Relaxed structures from a DFT study of these cases:
- tetrakis(dimethylamido)hafnium adsorbed on a full inhibitor layer of CF3COOH (bound by CF3COOH + OH* → C2O2F3* + H2O; 3.4 per nm²) on amorphous SiO2 with 4.1 OH per nm²
- the reaction [C2F3O2]* + Hf(NMe2)4 → NMe2* + [C2F3O2]Hf(NMe2)3 (Hf(NMe2)4 = tetrakis(dimethylamido)hafnium) at a full inhibitor layer of CF3COOH (bound by CF3COOH + OH* → C2O2F3* + H2O; 3.4 per nm²) on amorphous SiO2 with 4.1 OH per nm²
- the reaction O-H* + Hf(NMe2)4 → O-Hf(NMe2)3* + HNMe2 (Hf(NMe2)4 = tetrakis(dimethylamido)hafnium) at a full inhibitor layer of CF3COOH (bound by CF3COOH + OH* → C2O2F3* + H2O; 3.4 per nm²) on amorphous SiO2 with 4.1 OH per nm²
- tetrakis(dimethylamido)hafnium adsorbed on a full inhibitor layer of CF3COOH (bound by CF3COOH + OH* → C2O2F3* + H2O; 3.4 per nm²), less one molecule per cell, on amorphous SiO2 with 4.1 OH per nm²
- the reaction [C2F3O2]* + Hf(NMe2)4 → NMe2* + [C2F3O2]Hf(NMe2)3 (Hf(NMe2)4 = tetrakis(dimethylamido)hafnium) at a full inhibitor layer of CF3COOH (bound by CF3COOH + OH* → C2O2F3* + H2O; 3.4 per nm²), less one molecule per cell, on amorphous SiO2 with 4.1 OH per nm²
- the reaction O-H* + Hf(NMe2)4 → O-Hf(NMe2)3* + HNMe2 (Hf(NMe2)4 = tetrakis(dimethylamido)hafnium) at a full inhibitor layer of CF3COOH (bound by CF3COOH + OH* → C2O2F3* + H2O; 3.4 per nm²), less one molecule per cell, on amorphous SiO2 with 4.1 OH per nm²

They can include metastable forms and reference structures, such as a clean host or a free molecule. Learned potentials proposed many of the starting structures, and made any amorphous part.

A slab (C16F12H32HfN4O64Si29), relaxed in r2SCAN+rVV10 with the first 34 atoms held:
158
Lattice="12.0481 0 0 -0.1842 12.0409 0 0 0 30" pbc="T T F"
H 6.495 8.504 6
H 1.397 2.37 6.221
H 5.891 4.253 6.189
H 11.44 11.547 6.236
O 0.269 11.591 6.618
O 0.771 2.226 6.933
O 8.161 3.645 7.092
H 10.633 4.226 7.212
Si 6.606 3.958 7.436
Si 6.571 8.685 7.449
Si 0.771 0.764 7.654
O 7.192 10.182 7.744
H 2.94 4.14 7.884
Si 9.444 3.98 8.027
O 5.941 2.668 8.148
O 7.549 7.546 8.092
O 5.076 8.57 8.086
O 2.237 0.405 8.21
O 6.488 5.182 8.481
O 9.145 0.083 8.704
O 11.695 0.874 8.784
O 9.067 5.368 8.81
O 3.884 10.753 8.875
O 9.703 2.679 8.951
Si 7.654 6.183 8.968
Si 7.948 10.878 9.001
Si 3.326 0.06 9.346
Si 10.2 1.178 9.301
Si 4.285 9.267 9.312
O 8.806 9.659 9.647
O 2.968 8.441 9.835
O 6.863 11.426 10.101
O 5.329 9.28 10.562
O 2.308 11.819 10.685
Si 3.003 4.295 9.329
O 2.998 5.891 9.457
O 4.471 1.164 9.659
Si 5.354 2.518 9.656
O 4.373 3.747 9.989
O 1.793 3.586 10.147
O 7.34 6.437 10.532
Si 2.854 7.02 10.573
O 6.544 2.636 10.764
O 10.344 1.105 10.909
Si 9.204 9.471 11.212
O 1.42 6.772 11.299
O 10.699 9.988 11.469
O 11.747 3.28 11.602
O 4.142 7.022 11.568
Si 1.322 3.308 11.677
O 9.024 7.963 11.738
Si 7.105 11.478 11.712
O 9.049 3.171 11.78
Si 10.464 2.365 11.934
Si 4.978 8.389 11.915
Si 7.599 2.459 11.971
Si 7.682 7.079 11.974
Si 2.008 0.282 12.138
O 7.911 0.877 12.09
O 8.205 10.38 12.086
O 1.968 1.913 12.215
O 0.324 11.794 12.335
O 6.422 7.967 12.484
O 1.767 4.563 12.635
O 5.866 11.265 12.726
Si 1.249 6.103 12.775
Si 11.423 10.586 12.778
O 3.987 9.229 12.874
O 8.005 5.956 13.08
O 2.773 11.602 13.228
O 10.733 1.798 13.426
O 11.791 6.052 13.417
O 0.216 9.342 13.371
O 7.047 2.856 13.455
O 1.979 7.227 13.706
O 10.34 11.226 13.834
Si 3.374 10.28 13.943
Si 10.201 0.66 14.421
Si 1.177 8.489 14.36
Si 5.953 11.304 14.381
O 9.227 4.255 14.618
Si 8.561 5.737 14.575
F 4.977 6.259 14.589
Si 7.314 1.907 14.739
O 6.152 0.818 14.827
O 8.716 1.112 14.843
Si 11.33 6.52 14.904
O 9.761 6.802 14.937
O 2.28 9.529 14.893
O 4.555 10.723 14.929
O 7.215 10.55 15
H 7.169 9.559 15.098
O 1.07 0.5 15.318
O 7.068 7.996 15.303
O 0.149 7.795 15.426
H 9.464 3.937 15.506
O 1.764 5.03 15.659
O 7.433 5.79 15.753
C 5.231 6.609 15.846
O 10.949 0.664 15.919
O 11.601 5.3 16.04
C 6.718 7.008 16.012
C 0.18 0.393 16.113
F 4.428 7.658 16.149
O 7.112 2.761 16.156
C 0.76 4.799 16.269
F 4.863 5.585 16.643
H 8.891 7.993 17.15
H 4.936 9.759 17.061
C 7.91 2.947 17.177
O 9.069 3.266 17.167
F 11.847 2.899 17.321
H 7.67 9.26 17.32
F 0.105 10.512 17.445
C 0.73 3.847 17.483
H 5.638 11.296 17.543
C 0.244 11.851 17.523
H 1.963 7.25 17.574
N 6.94 7.285 17.629
F 1.904 3.252 17.652
C 8.013 8.307 17.719
H 3.889 11.018 17.707
C 4.877 10.554 17.815
F 1.667 0.074 17.936
H 8.371 5.734 17.959
H 6.67 5.272 18.179
H 3.201 5.232 18.334
C 7.4 6.063 18.332
H 2.349 8.813 18.306
F 11.618 0.258 18.439
C 7.197 2.632 18.512
F 5.911 2.989 18.512
C 2.274 7.743 18.505
F 0.432 4.535 18.599
F 7.262 1.302 18.703
H 8.304 8.427 18.766
N 3.544 7.222 18.964
Hf 5.345 8.05 19.123
N 5.092 10.019 19.148
C 3.506 5.793 19.222
H 1.482 7.585 19.249
H 7.491 6.259 19.405
F 7.803 3.229 19.538
H 4.499 5.417 19.509
H 2.819 5.548 20.043
H 5.771 11.78 20.092
C 5.002 11.007 20.198
H 4.026 11.509 20.177
H 7.489 9.086 20.696
N 5.953 7.67 21.006
H 5.118 10.532 21.173
C 7.158 8.354 21.442
H 7.99 7.657 21.623
H 4.483 6.359 21.725
C 5.415 6.821 22.047
H 6.119 6.022 22.323
H 6.983 8.91 22.373
H 5.207 7.4 22.958

A slab (C8F12H8O64Si29), relaxed in r2SCAN+rVV10 with the first 34 atoms held:
121
Lattice="12.0481 0 0 -0.1842 12.0409 0 0 0 27.5" pbc="T T F"
H 6.495 8.504 6
H 1.397 2.37 6.221
H 5.891 4.253 6.189
H 11.44 11.547 6.235
O 0.269 11.591 6.618
O 0.771 2.226 6.933
O 8.161 3.645 7.092
H 10.633 4.226 7.212
Si 6.606 3.958 7.436
Si 6.571 8.685 7.449
Si 0.771 0.764 7.654
O 7.192 10.182 7.743
H 2.94 4.14 7.884
Si 9.444 3.98 8.027
O 5.941 2.668 8.148
O 7.549 7.546 8.092
O 5.076 8.57 8.086
O 2.237 0.405 8.21
O 6.488 5.182 8.481
O 9.145 0.083 8.704
O 11.695 0.874 8.784
O 9.067 5.368 8.81
O 3.884 10.753 8.875
O 9.703 2.679 8.951
Si 7.654 6.183 8.968
Si 7.948 10.878 9
Si 3.326 0.06 9.347
Si 10.2 1.178 9.301
Si 4.285 9.267 9.312
O 8.806 9.659 9.647
O 2.968 8.441 9.835
O 6.863 11.426 10.101
O 5.329 9.28 10.562
O 2.308 11.819 10.685
Si 3.005 4.304 9.334
O 2.98 5.897 9.489
O 4.467 1.169 9.66
Si 5.358 2.521 9.664
O 4.381 3.757 9.982
O 1.802 3.593 10.158
O 7.312 6.462 10.515
Si 2.84 7.032 10.601
O 6.529 2.634 10.797
O 10.35 1.103 10.902
Si 9.205 9.481 11.208
O 1.415 6.804 11.351
O 10.702 10.004 11.43
O 11.737 3.296 11.568
O 4.137 7.041 11.589
Si 1.309 3.327 11.681
O 9.026 7.968 11.732
Si 7.106 11.486 11.716
O 9.046 3.176 11.766
Si 10.463 2.373 11.911
Si 7.687 7.082 11.948
Si 4.981 8.402 11.924
Si 7.606 2.448 11.992
Si 2.022 0.302 12.136
O 7.946 0.873 12.06
O 8.19 10.367 12.085
O 1.967 1.933 12.22
O 0.334 11.827 12.344
O 6.422 7.945 12.515
O 1.715 4.578 12.658
Si 11.452 10.584 12.733
Si 1.207 6.119 12.821
O 5.878 11.318 12.755
O 4.011 9.261 12.886
O 8.034 5.91 12.997
O 0.301 9.345 13.242
O 2.779 11.64 13.25
O 10.762 1.79 13.385
O 7.105 2.816 13.499
O 11.743 6.107 13.458
O 1.956 7.205 13.782
O 10.362 11.187 13.796
Si 3.392 10.31 13.963
Si 1.172 8.529 14.34
Si 10.262 0.629 14.374
Si 5.97 11.325 14.419
F 4.563 5.664 14.523
Si 8.603 5.667 14.48
O 9.32 4.234 14.568
O 8.78 1.039 14.81
Si 7.401 1.886 14.807
O 6.218 0.818 14.919
Si 11.255 6.635 14.928
O 9.655 6.835 14.902
O 2.276 9.56 14.877
O 7.246 10.521 14.955
O 4.57 10.743 14.955
H 7.168 9.571 15.117
H 9.873 3.973 15.32
O 0.047 7.951 15.368
O 7.248 5.692 15.45
O 6.635 7.859 15.495
C 6.385 6.688 15.561
O 11.262 0.642 15.712
C 4.936 6.164 15.715
O 1.62 4.947 15.937
F 4.115 7.157 16.036
O 7.387 2.883 16.128
O 11.508 5.558 16.16
C 11.582 1.688 16.443
O 11.072 2.778 16.419
F 1.74 0.872 16.62
C 0.678 5.228 16.615
F 4.843 5.203 16.627
C 7.901 2.554 17.32
C 0.722 1.325 17.364
F 8.96 4.659 17.566
O 8.205 1.463 17.693
F 1.134 2.383 18.048
F 0.361 0.366 18.219
C 8.094 3.825 18.181
C 0.732 5.361 18.154
F 6.939 4.478 18.343
F 0.615 6.667 18.451
F 1.889 4.925 18.629
F 11.781 4.71 18.75
F 8.587 3.517 19.368

A slab (C16F12H32HfN4O64Si29), relaxed in r2SCAN+rVV10 with the first 34 atoms held:
158
Lattice="12.0481 0 0 -0.1842 12.0409 0 0 0 30" pbc="T T F"
H 6.495 8.504 6
H 1.397 2.37 6.221
H 5.891 4.253 6.189
H 11.44 11.547 6.235
O 0.269 11.591 6.618
O 0.771 2.226 6.933
O 8.161 3.645 7.092
H 10.633 4.226 7.212
Si 6.606 3.958 7.436
Si 6.571 8.685 7.449
Si 0.771 0.764 7.654
O 7.192 10.182 7.744
H 2.94 4.14 7.884
Si 9.444 3.98 8.027
O 5.941 2.668 8.148
O 7.549 7.546 8.092
O 5.076 8.57 8.086
O 2.237 0.405 8.21
O 6.488 5.182 8.481
O 9.145 0.083 8.704
O 11.695 0.874 8.784
O 9.067 5.368 8.81
O 3.884 10.753 8.875
O 9.703 2.679 8.951
Si 7.654 6.183 8.968
Si 7.948 10.878 9.001
Si 3.326 0.06 9.346
Si 10.2 1.178 9.301
Si 4.285 9.267 9.312
O 8.806 9.659 9.647
O 2.968 8.441 9.835
O 6.863 11.426 10.101
O 5.329 9.28 10.562
O 2.308 11.819 10.685
Si 3.006 4.32 9.329
O 3.028 5.911 9.491
O 4.47 1.164 9.663
Si 5.351 2.522 9.661
O 4.364 3.745 9.984
O 1.78 3.641 10.146
O 7.315 6.472 10.515
Si 2.859 7.038 10.607
O 6.511 2.661 10.798
O 10.355 1.109 10.898
Si 9.24 9.48 11.19
O 1.427 6.785 11.338
O 10.743 10.002 11.374
O 11.725 3.337 11.561
O 4.137 7.074 11.618
O 9.036 3.193 11.71
Si 1.299 3.36 11.667
O 9.047 7.973 11.724
Si 7.125 11.461 11.746
Si 10.453 2.402 11.874
Si 7.704 7.09 11.946
Si 4.996 8.429 11.948
O 7.913 0.883 12.033
Si 7.605 2.459 11.969
Si 2.01 0.334 12.112
O 8.27 10.394 12.08
O 1.947 1.96 12.189
O 0.329 11.848 12.329
O 6.442 7.953 12.527
O 1.738 4.581 12.668
Si 11.475 10.578 12.687
Si 1.242 6.127 12.821
O 4.043 9.314 12.906
O 6.029 11.196 12.912
O 8.084 5.913 12.98
O 0.306 9.324 13.184
O 2.775 11.696 13.214
O 10.726 1.809 13.343
O 7.177 2.832 13.499
O 11.796 6.088 13.494
O 1.988 7.237 13.753
O 10.394 11.17 13.766
Si 3.382 10.38 13.944
F 5.045 5.763 14.183
Si 10.298 0.621 14.32
Si 1.191 8.553 14.3
Si 8.707 5.635 14.433
O 9.422 4.2 14.517
Si 5.976 11.288 14.596
O 8.783 0.908 14.753
Si 7.455 1.853 14.771
O 2.248 9.624 14.828
O 6.226 0.855 14.904
Si 11.315 6.659 14.948
O 9.717 6.83 14.876
H 10.218 3.99 15.029
O 4.457 10.895 14.986
O 7.399 5.63 15.444
C 5.127 6.258 15.43
O 0.081 7.994 15.358
F 4.331 7.312 15.514
O 6.928 10.413 15.5
O 11.349 0.71 15.618
O 11.778 2.926 15.747
C 6.595 6.64 15.732
H 9.447 9.628 15.76
C -0.025 1.778 16.001
F 1.957 0.501 16.115
O 7.518 2.823 16.123
O 1.727 5.37 16.095
O 11.536 5.61 16.215
O 6.947 7.698 16.183
F 4.727 5.312 16.278
H 10.826 10.402 16.588
C 0.701 5.318 16.702
C 9.858 9.908 16.731
C 1.209 1.353 16.831
H 8.773 11.607 16.878
F 1.951 2.405 17.147
C 8.43 2.811 17.085
H 7.282 0.605 17.247
O 9.358 2.063 17.215
H 2.851 8.859 17.167
H 10.03 9.01 17.32
H 3.591 10.457 17.343
N 8.898 10.768 17.439
Hf 6.635 9.718 17.518
H 5.719 1.283 17.707
F 9.142 4.926 17.67
H 8.851 7.326 17.806
C 3.508 9.472 17.802
F 0.824 0.736 17.953
N 4.806 8.852 17.964
C 6.571 0.684 18.065
C 8.263 3.984 18.067
F 7.041 4.513 18.076
H 3.894 6.944 18.07
C 0.606 4.99 18.209
F 11.86 3.937 18.438
N 5.988 11.41 18.489
C 4.626 7.566 18.607
F 1.806 4.745 18.713
H 5.568 7.02 18.669
C 9.426 11.174 18.748
H 10.384 11.695 18.655
F 0.081 6.05 18.846
C 8.613 7.56 18.844
H 2.989 9.585 18.768
H 7.053 1.256 18.878
N 7.585 8.561 18.938
H 8.708 11.824 19.245
H 4.366 0.094 19.316
F 8.579 3.614 19.303
H 8.294 6.626 19.332
H 9.548 7.861 19.35
H 9.56 10.281 19.357
H 4.237 7.678 19.633
C 5.058 11.527 19.592
H 4.7 10.549 19.907
C 7.212 8.733 20.328
H 6.418 9.47 20.44
H 5.529 12.02 20.456
H 6.858 7.786 20.766
H 8.066 9.068 20.939

A slab (C14F12H25HfN3O64Si29), relaxed in r2SCAN+rVV10 with the first 34 atoms held:
148
Lattice="12.0481 0 0 -0.1842 12.0409 0 0 0 30" pbc="T T F"
H 6.495 8.504 6
H 1.397 2.37 6.221
H 5.891 4.253 6.189
H 11.44 11.547 6.235
O 0.269 11.591 6.618
O 0.771 2.226 6.933
O 8.161 3.645 7.092
H 10.633 4.226 7.212
Si 6.606 3.958 7.436
Si 6.571 8.685 7.449
Si 0.771 0.764 7.654
O 7.192 10.182 7.744
H 2.94 4.14 7.884
Si 9.444 3.98 8.027
O 5.941 2.668 8.148
O 7.549 7.546 8.092
O 5.076 8.57 8.086
O 2.237 0.405 8.21
O 6.488 5.182 8.481
O 9.145 0.083 8.704
O 11.695 0.874 8.784
O 9.067 5.368 8.81
O 3.884 10.753 8.875
O 9.703 2.679 8.951
Si 7.654 6.183 8.968
Si 7.948 10.878 9.001
Si 3.326 0.06 9.346
Si 10.2 1.178 9.301
Si 4.285 9.267 9.312
O 8.806 9.659 9.647
O 2.968 8.441 9.835
O 6.863 11.426 10.101
O 5.329 9.28 10.562
O 2.308 11.819 10.685
Si 3.006 4.308 9.332
O 3.009 5.901 9.484
O 4.47 1.166 9.662
Si 5.357 2.52 9.664
O 4.374 3.749 9.984
O 1.793 3.613 10.157
O 7.307 6.472 10.51
Si 2.85 7.032 10.598
O 6.523 2.646 10.801
O 10.354 1.101 10.898
Si 9.212 9.486 11.207
O 1.42 6.78 11.333
O 10.708 10.01 11.434
O 11.741 3.3 11.586
O 4.133 7.061 11.601
O 9.05 3.187 11.726
Si 1.314 3.333 11.682
O 9.033 7.973 11.726
Si 7.113 11.487 11.724
Si 10.458 2.377 11.896
Si 7.698 7.081 11.941
Si 4.994 8.412 11.939
Si 7.613 2.462 11.984
Si 2.006 0.307 12.124
O 7.936 0.884 12.052
O 8.21 10.379 12.089
O 1.968 1.937 12.211
O 0.314 11.846 12.342
O 6.433 7.932 12.526
O 1.748 4.572 12.665
Si 11.447 10.593 12.741
Si 1.237 6.114 12.813
O 5.92 11.287 12.796
O 4.047 9.28 12.92
O 8.084 5.887 12.953
O 0.304 9.357 13.246
O 2.749 11.637 13.234
O 10.708 1.784 13.368
O 7.167 2.849 13.502
O 11.788 6.065 13.481
O 1.977 7.23 13.744
O 10.366 11.182 13.821
Si 3.384 10.335 13.967
F 4.818 5.845 14.194
Si 1.187 8.534 14.328
Si 10.256 0.634 14.384
Si 8.669 5.613 14.422
Si 5.956 11.359 14.46
O 9.355 4.167 14.563
O 8.756 0.977 14.819
Si 7.418 1.893 14.806
O 6.177 0.893 14.867
Si 11.299 6.617 14.939
O 9.699 6.786 14.864
O 2.28 9.566 14.882
O 4.499 10.862 14.976
H 10.153 3.979 15.08
O 7.046 10.481 15.192
O 7.303 5.608 15.373
O 0.075 7.943 15.364
C 5.031 6.263 15.455
C 6.521 6.655 15.585
O 11.284 0.705 15.698
O 11.911 2.877 15.715
F 4.25 7.309 15.69
O 6.904 7.773 15.804
C -0.018 1.733 16.057
O 1.707 5.364 16.089
O 7.354 2.841 16.171
O 11.509 5.548 16.195
H 9.763 9.249 16.183
F 4.715 5.271 16.281
F 1.851 0.319 16.357
C 0.679 5.281 16.689
C 1.119 1.254 16.988
O 9.397 2.589 17.118
C 8.3 3.063 17.074
Hf 6.922 9.891 17.156
H 5.063 0.086 17.289
F 1.917 2.261 17.315
C 9.889 9.051 17.25
H 10.273 8.026 17.362
H 10.667 9.731 17.631
H 3.753 10.266 17.551
H 3.266 8.583 17.736
F 8.565 5.26 17.87
H 5.877 1.478 17.986
N 5.326 8.947 18.019
N 8.639 9.215 17.952
C 5.726 0.394 18.1
F 0.617 0.712 18.1
C 7.886 4.121 18.129
F 6.587 4.401 18.124
C 3.943 9.359 18.125
N 6.801 11.715 18.066
C 0.585 4.957 18.196
H 4.887 6.887 18.275
F 11.818 3.928 18.437
H 6.571 7.339 18.589
F 1.783 4.692 18.696
C 5.535 7.677 18.686
F 0.089 6.036 18.828
H 5.188 0.24 19.049
H 8.664 11.718 19.042
C 7.866 0.145 19.117
H 8.014 1.23 19.061
H 3.651 9.549 19.169
F 8.233 3.714 19.348
C 8.745 8.899 19.362
H 9.018 7.845 19.52
H 5.312 7.737 19.763
H 7.796 9.081 19.875
H 9.509 9.517 19.854
H 7.274 11.978 20.119

A slab (C8F12H8O64Si29), relaxed in r2SCAN+rVV10 with the first 34 atoms held:
121
Lattice="12.0481 0 0 -0.1842 12.0409 0 0 0 27.5" pbc="T T F"
H 6.495 8.504 6
H 1.397 2.37 6.221
H 5.891 4.253 6.189
H 11.44 11.547 6.235
O 0.269 11.591 6.618
O 0.771 2.226 6.933
O 8.161 3.645 7.092
H 10.633 4.226 7.212
Si 6.606 3.958 7.436
Si 6.571 8.685 7.449
Si 0.771 0.764 7.654
O 7.192 10.182 7.743
H 2.94 4.14 7.884
Si 9.444 3.98 8.027
O 5.941 2.668 8.148
O 7.549 7.546 8.092
O 5.076 8.57 8.086
O 2.237 0.405 8.21
O 6.488 5.182 8.481
O 9.145 0.083 8.704
O 11.695 0.874 8.784
O 9.067 5.368 8.81
O 3.884 10.753 8.875
O 9.703 2.679 8.951
Si 7.654 6.183 8.968
Si 7.948 10.878 9
Si 3.326 0.06 9.347
Si 10.2 1.178 9.301
Si 4.285 9.267 9.312
O 8.806 9.659 9.647
O 2.968 8.441 9.835
O 6.863 11.426 10.101
O 5.329 9.28 10.562
O 2.308 11.819 10.685
Si 3.001 4.3 9.333
O 3.006 5.897 9.465
O 4.471 1.164 9.657
Si 5.354 2.517 9.657
O 4.368 3.743 9.988
O 1.787 3.624 10.173
O 7.347 6.447 10.531
Si 2.857 7.025 10.579
O 6.544 2.644 10.758
O 10.334 1.091 10.903
Si 9.201 9.503 11.214
O 1.416 6.79 11.3
O 10.685 10.048 11.454
O 11.738 3.257 11.605
O 4.139 7.03 11.583
Si 1.309 3.314 11.693
O 9.042 7.987 11.738
Si 7.087 11.491 11.715
O 9.047 3.169 11.774
Si 10.451 2.342 11.933
Si 4.99 8.39 11.923
Si 7.592 2.461 11.974
Si 7.719 7.081 11.963
Si 2.014 0.299 12.137
O 7.912 0.883 12.072
O 8.168 10.37 12.089
O 2.002 1.938 12.223
O 0.304 11.879 12.306
O 6.428 7.916 12.516
O 1.693 4.58 12.679
O 5.842 11.307 12.726
Si 1.181 6.128 12.761
Si 11.428 10.652 12.754
O 4.017 9.234 12.891
O 8.13 5.949 13.039
O 0.304 9.418 13.245
O 2.766 11.6 13.227
O 10.707 1.774 13.417
O 7.027 2.878 13.44
O 11.708 6.101 13.389
O 1.89 7.204 13.76
O 10.321 11.222 13.821
Si 3.386 10.291 13.958
Si 1.145 8.559 14.323
Si 10.157 0.649 14.427
Si 5.929 11.376 14.388
Si 8.626 5.576 14.52
O 9.124 4.062 14.649
O 6.096 0.887 14.814
O 8.669 1.121 14.795
Si 7.287 1.956 14.764
Si 11.376 6.576 14.919
O 2.3 9.511 14.884
O 4.563 10.734 14.946
H 10.021 3.849 14.977
F 4.525 6.723 14.978
O 7.24 10.663 14.957
O 9.791 6.548 15.11
H 7.231 9.709 15.135
O -0.007 7.987 15.33
O 0.717 12.038 15.314
O 7.322 8.004 15.378
O 11.643 3.419 15.483
O 7.252 5.77 15.468
C 6.748 6.976 15.626
F 2.676 4.648 15.733
O 10.9 0.72 15.92
C 0.361 4.254 15.889
O 0.14 5.546 15.963
C 0.11 0.372 16.133
O 7.096 2.911 16.109
C 5.274 6.952 16.075
F 2.051 2.622 16.171
C 1.781 3.903 16.391
F 4.922 8.125 16.584
F 5.028 5.995 16.963
C 7.179 2.393 17.34
C 0.45 0.466 17.637
O 7.471 1.273 17.627
F 1.886 4.159 17.695
F 1.748 0.301 17.84
F 0.083 1.657 18.136
F 7.469 4.61 18.169
F 5.497 3.709 18.345
F 11.65 11.553 18.302
C 6.813 3.46 18.395
F 7.118 3.038 19.614

A slab (C8F12H8O64Si29), relaxed in r2SCAN+rVV10 with the first 34 atoms held:
121
Lattice="12.0481 0 0 -0.1842 12.0409 0 0 0 27.5" pbc="T T F"
H 6.495 8.504 6
H 1.397 2.37 6.221
H 5.891 4.253 6.189
H 11.44 11.547 6.235
O 0.269 11.591 6.618
O 0.771 2.226 6.933
O 8.161 3.645 7.092
H 10.633 4.226 7.212
Si 6.606 3.958 7.436
Si 6.571 8.685 7.449
Si 0.771 0.764 7.654
O 7.192 10.182 7.743
H 2.94 4.14 7.884
Si 9.444 3.98 8.027
O 5.941 2.668 8.148
O 7.549 7.546 8.092
O 5.076 8.57 8.086
O 2.237 0.405 8.21
O 6.488 5.182 8.481
O 9.145 0.083 8.704
O 11.695 0.874 8.784
O 9.067 5.368 8.81
O 3.884 10.753 8.875
O 9.703 2.679 8.951
Si 7.654 6.183 8.968
Si 7.948 10.878 9
Si 3.326 0.06 9.347
Si 10.2 1.178 9.301
Si 4.285 9.267 9.312
O 8.806 9.659 9.647
O 2.968 8.441 9.835
O 6.863 11.426 10.101
O 5.329 9.28 10.562
O 2.308 11.819 10.685
Si 3.002 4.3 9.332
O 3.004 5.897 9.466
O 4.471 1.164 9.656
Si 5.353 2.517 9.656
O 4.369 3.743 9.987
O 1.787 3.621 10.168
O 7.348 6.443 10.533
Si 2.854 7.026 10.579
O 6.546 2.64 10.755
O 10.334 1.092 10.903
Si 9.199 9.499 11.216
O 1.411 6.794 11.299
O 10.681 10.044 11.46
O 11.738 3.261 11.599
O 4.135 7.031 11.584
Si 1.309 3.316 11.689
O 9.037 7.984 11.742
Si 7.089 11.492 11.715
O 9.047 3.172 11.769
Si 10.452 2.346 11.929
Si 4.986 8.392 11.922
Si 7.595 2.46 11.969
Si 7.713 7.079 11.967
Si 2.013 0.302 12.136
O 7.918 0.882 12.071
O 8.164 10.365 12.09
O 1.999 1.939 12.219
O 0.302 11.88 12.303
O 6.422 7.916 12.514
O 1.692 4.583 12.67
O 5.844 11.313 12.728
Si 1.182 6.131 12.761
Si 11.428 10.655 12.756
O 4.015 9.239 12.89
O 8.111 5.948 13.052
O 0.307 9.423 13.249
O 2.764 11.603 13.225
O 10.708 1.781 13.414
O 7.031 2.875 13.436
O 11.711 6.102 13.394
O 1.894 7.209 13.756
O 10.322 11.229 13.823
Si 3.386 10.296 13.957
Si 1.148 8.561 14.323
Si 10.164 0.658 14.428
Si 5.931 11.38 14.388
Si 8.628 5.581 14.526
O 9.122 4.065 14.645
O 6.115 0.884 14.831
O 8.679 1.127 14.808
Si 7.297 1.963 14.765
Si 11.381 6.577 14.924
O 2.302 9.514 14.886
O 4.565 10.739 14.944
H 10 3.848 15.02
O 7.239 10.665 14.968
O 9.793 6.553 15.11
H 7.249 9.701 15.08
F 4.506 6.868 15.176
O 0.913 0.007 15.303
O -0.004 7.99 15.331
O 7.359 7.994 15.277
O 11.638 3.42 15.493
O 7.265 5.774 15.512
F 2.646 4.726 15.551
C 6.786 6.997 15.635
O 10.916 0.734 15.917
C 0.372 4.257 15.861
F 2.109 2.662 15.957
O 0.13 5.546 15.969
C 0.133 0.405 16.121
O 7.217 2.82 16.182
O 5.007 3.3 16.23
C 1.834 3.926 16.247
C 5.353 7.057 16.203
F 5.119 8.253 16.727
C 6.075 3.206 16.754
F 5.127 6.125 17.123
F 2.031 4.139 17.548
C 0.498 0.571 17.614
F 1.788 0.347 17.812
F 0.204 1.808 18.042
C 6.323 3.519 18.245
F 11.654 11.741 18.346
F 7.25 4.482 18.378
F 5.206 3.919 18.837
F 6.772 2.424 18.873
